Relaxed crystal structures

MgGaS2Cl (R3m), relaxed in r2SCAN+rVV10:
{"group": "R3m", "cell": {"a": 3.679, "c": 26.935}, "sites": [["Cl", "3a", 0, 0, 0], ["Mg", "3a", 0, 0, 0.3853], ["S", "3a", 0, 0, 0.7679], ["Ga", "3a", 0, 0, 0.8492], ["S", "3a", 0, 0, 0.5522]]}

InGaS3 (P3c1), relaxed in r2SCAN+rVV10:
{"group": "P3c1", "cell": {"a": 9.904, "c": 18.79}, "sites": [["S", "2a", 0, 0, 0], ["S", "6d", 0.2869, 0.8577, 0.0004], ["S", "6d", 0.7166, 0.1443, 0.0023], ["In", "2b", "1/3", "2/3", 0.0688], ["In", "6d", 0.1892, 0.2379, 0.0692], ["In", "6d", 0.4767, 0.0942, 0.0705], ["S", "2c", "2/3", "1/3", 0.1562], ["S", "6d", 0.8097, 0.7622, 0.1564], ["S", "6d", 0.5243, 0.9033, 0.156], ["Ga", "2c", "2/3", "1/3", 0.2736], ["Ga", "6d", 0.8094, 0.7627, 0.274], ["Ga", "6d", 0.5245, 0.9038, 0.2737], ["S", "2b", "1/3", "2/3", 0.3245], ["S", "6d", 0.1906, 0.2373, 0.3246], ["S", "6d", 0.4769, 0.0941, 0.3228]]}

ScGaS3 (P3c1), relaxed in r2SCAN+rVV10:
{"group": "P3c1", "cell": {"a": 9.778, "c": 18.547}, "sites": [["S", "2a", 0, 0, 0], ["S", "6d", 0.2865, 0.8574, 0.0006], ["S", "6d", 0.7165, 0.1442, 0.0023], ["Sc", "2b", "1/3", "2/3", 0.0689], ["Sc", "6d", 0.1894, 0.2377, 0.0691], ["Sc", "6d", 0.4766, 0.0942, 0.07], ["S", "2c", "2/3", "1/3", 0.1538], ["S", "6d", 0.8097, 0.7621, 0.1541], ["S", "6d", 0.5244, 0.9034, 0.1538], ["Ga", "2c", "2/3", "1/3", 0.2726], ["Ga", "6d", 0.8096, 0.7626, 0.2731], ["Ga", "6d", 0.5245, 0.9038, 0.2729], ["S", "2b", "1/3", "2/3", 0.3251], ["S", "6d", 0.1905, 0.2374, 0.3253], ["S", "6d", 0.4769, 0.0942, 0.3235]]}

GaAlS3 (P3c1), relaxed in r2SCAN+rVV10:
{"group": "P3c1", "cell": {"a": 9.428, "c": 18.386}, "sites": [["S", "2a", 0, 0, 0], ["S", "6d", 0.2865, 0.8573, 0.0001], ["S", "6d", 0.716, 0.1437, 0.0013], ["Al", "2b", "1/3", "2/3", 0.0616], ["Al", "6d", 0.1896, 0.2379, 0.0619], ["Al", "6d", 0.4766, 0.0946, 0.0623], ["S", "2c", "2/3", "1/3", 0.1413], ["S", "6d", 0.8093, 0.7621, 0.1417], ["S", "6d", 0.5242, 0.904, 0.1413], ["Ga", "2c", "2/3", "1/3", 0.2614], ["Ga", "6d", 0.8095, 0.7626, 0.2621], ["Ga", "6d", 0.5245, 0.9039, 0.2617], ["S", "2b", "1/3", "2/3", 0.3182], ["S", "6d", 0.1907, 0.2376, 0.3184], ["S", "6d", 0.4769, 0.0943, 0.3169]]}

GaCrS3 (P3c1), relaxed in r2SCAN+rVV10:
{"group": "P3c1", "cell": {"a": 9.419, "c": 18.097}, "sites": [["S", "2a", 0, 0, 0], ["S", "6d", 0.2865, 0.8571, 0.0005], ["S", "6d", 0.7164, 0.1441, 0.0017], ["Cr", "2b", "1/3", "2/3", 0.0674], ["Cr", "6d", 0.1897, 0.2377, 0.0674], ["Cr", "6d", 0.4765, 0.0945, 0.0681], ["S", "2c", "2/3", "1/3", 0.141], ["S", "6d", 0.8096, 0.7619, 0.1415], ["S", "6d", 0.5245, 0.9037, 0.1412], ["Ga", "2c", "2/3", "1/3", 0.2633], ["Ga", "6d", 0.8096, 0.7625, 0.2641], ["Ga", "6d", 0.5246, 0.9036, 0.2637], ["S", "2b", "1/3", "2/3", 0.3212], ["S", "6d", 0.1904, 0.2374, 0.3213], ["S", "6d", 0.477, 0.0943, 0.3195]]}

GaAlSeS2 (P3c1), relaxed in r2SCAN+rVV10:
{"group": "P3c1", "cell": {"a": 9.605, "c": 18.667}, "sites": [["S", "2a", 0, 0, 0], ["S", "6d", 0.2866, 0.8574, 0.0001], ["S", "6d", 0.7162, 0.1437, 0.0014], ["Al", "2b", "1/3", "2/3", 0.0596], ["Al", "6d", 0.1895, 0.2379, 0.06], ["Al", "6d", 0.4766, 0.0946, 0.0604], ["S", "2c", "2/3", "1/3", 0.1371], ["S", "6d", 0.8092, 0.7623, 0.1376], ["S", "6d", 0.5243, 0.9039, 0.1371], ["Ga", "2c", "2/3", "1/3", 0.2555], ["Ga", "6d", 0.8095, 0.7628, 0.2563], ["Ga", "6d", 0.5246, 0.9039, 0.2558], ["Se", "2b", "1/3", "2/3", 0.3191], ["Se", "6d", 0.1908, 0.2376, 0.3195], ["Se", "6d", 0.4769, 0.0943, 0.3178]]}

NiGaS2Cl (R3m), relaxed in r2SCAN+rVV10:
{"group": "R3m", "cell": {"a": 3.572, "c": 26.295}, "sites": [["Cl", "3a", 0, 0, 0], ["Ni", "3a", 0, 0, 0.3852], ["S", "3a", 0, 0, 0.7618], ["Ga", "3a", 0, 0, 0.8459], ["S", "3a", 0, 0, 0.5516]]}

MgGaS2Cl (P-3m1), no spin, relaxed in r2SCAN+rVV10:
{"group": "P-3m1", "cell": {"a": 3.679, "c": 18.012}, "sites": [["Cl", "2d", "1/3", "2/3", 0.0855], ["Mg", "2d", "1/3", "2/3", 0.8391], ["S", "2c", 0, 0, 0.2364], ["Ga", "2c", 0, 0, 0.3572], ["S", "2d", "1/3", "2/3", 0.5875]]}

NiGaS2Cl (Cc), relaxed in r2SCAN+rVV10:
{"group": "Cc", "cell": {"a": 16.345, "b": 9.439, "c": 18.241, "beta": 97.7}, "sites": [["Ni", "4a", 0, 0.0237, 0], ["Ni", "4a", 0.071, 0.3325, 0.5003], ["Ni", "4a", 0.1418, 0.3097, 0.0002], ["Ni", "4a", 0.2132, 0.0469, 0.4997], ["Ni", "4a", 0.2838, 0.4038, 0.4994], ["Ni", "4a", 0.3546, 0.2382, 0.0002], ["Ni", "4a", 0.4263, 0.1182, 0.4998], ["Ga", "4a", 0.0185, 0.452, 0.815], ["Ga", "4a", 0.0906, 0.0959, 0.8143], ["Ga", "4a", 0.1613, 0.2613, 0.314], ["Ga", "4a", 0.2322, 0.3824, 0.8145], ["Ga", "4a", 0.3042, 0.024, 0.8141], ["Ga", "4a", 0.3759, 0.3325, 0.3145], ["Ga", "4a", 0.4475, 0.3099, 0.8158], ["S", "4a", 0.0334, 0.3338, 0.258], ["S", "4a", 0.0366, 0.4524, 0.9374], ["S", "4a", 0.105, 0.3102, 0.7567], ["S", "4a", 0.1088, 0.0955, 0.9367], ["S", "4a", 0.1767, 0.0473, 0.2566], ["S", "4a", 0.1795, 0.261, 0.4364], ["S", "4a", 0.2483, 0.4038, 0.2571], ["S", "4a", 0.2504, 0.3817, 0.9368], ["S", "4a", 0.3196, 0.2399, 0.7587], ["S", "4a", 0.3226, 0.0246, 0.9365], ["S", "4a", 0.391, 0.1185, 0.2569], ["S", "4a", 0.3946, 0.3333, 0.4369], ["S", "4a", 0.4632, 0.4763, 0.2584], ["S", "4a", 0.4652, 0.3095, 0.938], ["Cl", "4a", 0.0344, 0.2355, 0.0751], ["Cl", "4a", 0.1055, 0.1187, 0.5759], ["Cl", "4a", 0.1764, 0.4734, 0.5756], ["Cl", "4a", 0.2482, 0.1678, 0.076], ["Cl", "4a", 0.3201, 0.188, 0.5741], ["Cl", "4a", 0.389, 0.4526, 0.0745], ["Cl", "4a", 0.4628, 0.0947, 0.076]]}

GaAlS3 (Pnma), relaxed in r2SCAN+rVV10:
{"group": "Pnma", "cell": {"a": 9.76, "b": 3.557, "c": 11.815}, "sites": [["Ga", "4c", 0.2329, 0.25, 0.2016], ["Al", "4c", 0.3978, 0.25, 0.8893], ["S", "4c", 0.2641, 0.25, 0.3925], ["S", "4c", 0.4101, 0.25, 0.6816], ["S", "4c", 0.4259, 0.25, 0.0956]]}

GaAlS3 (R3m), relaxed in r2SCAN+rVV10:
{"group": "R3m", "cell": {"a": 3.566, "c": 26.679}, "sites": [["S", "3a", 0, 0, 0], ["Al", "3a", 0, 0, 0.3758], ["S", "3a", 0, 0, 0.7636], ["Ga", "3a", 0, 0, 0.8467], ["S", "3a", 0, 0, 0.5516]]}
